Relaxed structures: Pm-3m Ti3AlN(100) on Fm-3m GeTe(100)

1 cell of Ti3AlN(100) on 1 of GeTe(100), with [001] along [011]; the film is strained by +2.3% and +2.3% in the plane and −2.0% along its normal. The learned potential PET-MAD placed the film on the substrate, for up to three pairs of terminations. DFT then relaxed up to 6 Å on each side of the interface, with the rest of the substrate held and the rest of the film rigid, and the same atoms of each slab alone.

The interface (3 Al, 8 Ge, 3 N, 8 Te and 9 Ti atoms), relaxed in r2SCAN+rVV10:
31
Lattice="4.2036 0 0 0 4.2036 0 0 0 48" pbc="T T F"
Te 0.001 4.084 7.376
Ge 2.103 2.269 7.548
Ge 4.2 0.091 10.21
Te 2.103 2.001 10.33
Te 0 0 13.353
Ge 2.102 2.102 13.353
Ge 0 0 16.325
Te 2.102 2.102 16.325
Te 0 0 19.297
Ge 2.102 2.102 19.297
Ge 0 0 22.27
Te 2.102 2.102 22.27
Ge 2.084 2.086 25.055
Te 4.194 4.169 25.146
Te 2.039 1.663 28.606
Ge 4.14 3.764 28.59
N 4.135 3.734 30.553
Ti 4.133 1.635 30.881
Ti 2.034 3.728 30.882
Al 2.033 1.628 32.698
Ti 4.134 3.731 32.664
Ti 4.134 1.625 34.671
Ti 2.033 3.728 34.67
N 4.135 3.727 34.677
Al 2.031 1.623 36.679
Ti 4.135 3.726 36.696
Ti 4.134 1.623 38.675
Ti 2.027 3.722 38.676
N 4.131 3.724 38.709
Al 2.032 1.622 40.579
Ti 4.132 3.72 40.663

The strained slab of Pm-3m Ti3AlN(100) alone (3 Al, 3 N and 9 Ti atoms), relaxed in r2SCAN+rVV10:
15
Lattice="4.2036 0 0 0 4.2036 0 0 0 24" pbc="T T F"
N 4.131 3.685 6.949
Ti 4.131 1.583 7.268
Ti 2.029 3.686 7.268
Al 2.029 1.584 9.07
Ti 4.131 3.686 9.083
Ti 4.132 1.586 11.079
Ti 2.029 3.686 11.078
N 4.13 3.689 11.073
Al 2.029 1.585 13.073
Ti 4.132 3.687 13.089
Ti 4.131 1.584 15.068
Ti 2.025 3.683 15.069
N 4.128 3.686 15.102
Al 2.029 1.584 16.972
Ti 4.13 3.682 17.056

The interface (3 Al, 8 Ge, 3 N, 8 Te and 9 Ti atoms), relaxed in r2SCAN+rVV10:
31
Lattice="4.2036 0 0 0 4.2036 0 0 0 48" pbc="T T F"
Te 0.001 4.084 7.459
Ge 2.103 2.269 7.63
Ge 4.2 0.091 10.293
Te 2.103 2.001 10.412
Te 0 0 13.435
Ge 2.102 2.102 13.435
Ge 0 0 16.407
Te 2.102 2.102 16.407
Te 0 0 19.38
Ge 2.102 2.102 19.38
Ge 0 0 22.352
Te 2.102 2.102 22.352
Ge 2.069 2.128 25.164
Te 0.008 4.201 25.243
Te 2.112 2.122 28.44
Ge 0.011 0.022 28.623
Ti 0.013 2.132 30.53
Al 2.115 0.031 30.737
Ti 0.014 0.034 32.586
N 0.014 2.137 32.568
Ti 2.115 2.132 32.613
Al 2.116 0.034 34.594
Ti 0.015 2.134 34.586
Ti 0.016 0.036 36.577
N 0.015 2.137 36.593
Ti 2.115 2.133 36.577
Al 2.118 0.035 38.599
Ti 0.014 2.137 38.591
Ti 0.013 0.031 40.409
Ti 2.115 2.136 40.411
N 0.017 2.133 40.733

The strained slab of Pm-3m Ti3AlN(100) alone (3 Al, 3 N and 9 Ti atoms), relaxed in r2SCAN+rVV10:
15
Lattice="4.2036 0 0 0 4.2036 0 0 0 24" pbc="T T F"
Ti 0.023 2.13 6.916
Al 2.125 0.031 6.971
Ti 0.024 0.032 8.949
N 0.024 2.134 8.876
Ti 2.125 2.133 8.949
Al 2.126 0.032 10.909
Ti 0.023 2.134 10.897
Ti 0.025 0.035 12.901
N 0.024 2.136 12.917
Ti 2.124 2.132 12.901
Al 2.126 0.034 14.923
Ti 0.022 2.136 14.915
Ti 0.022 0.03 16.733
Ti 2.124 2.135 16.735
N 0.026 2.132 17.057
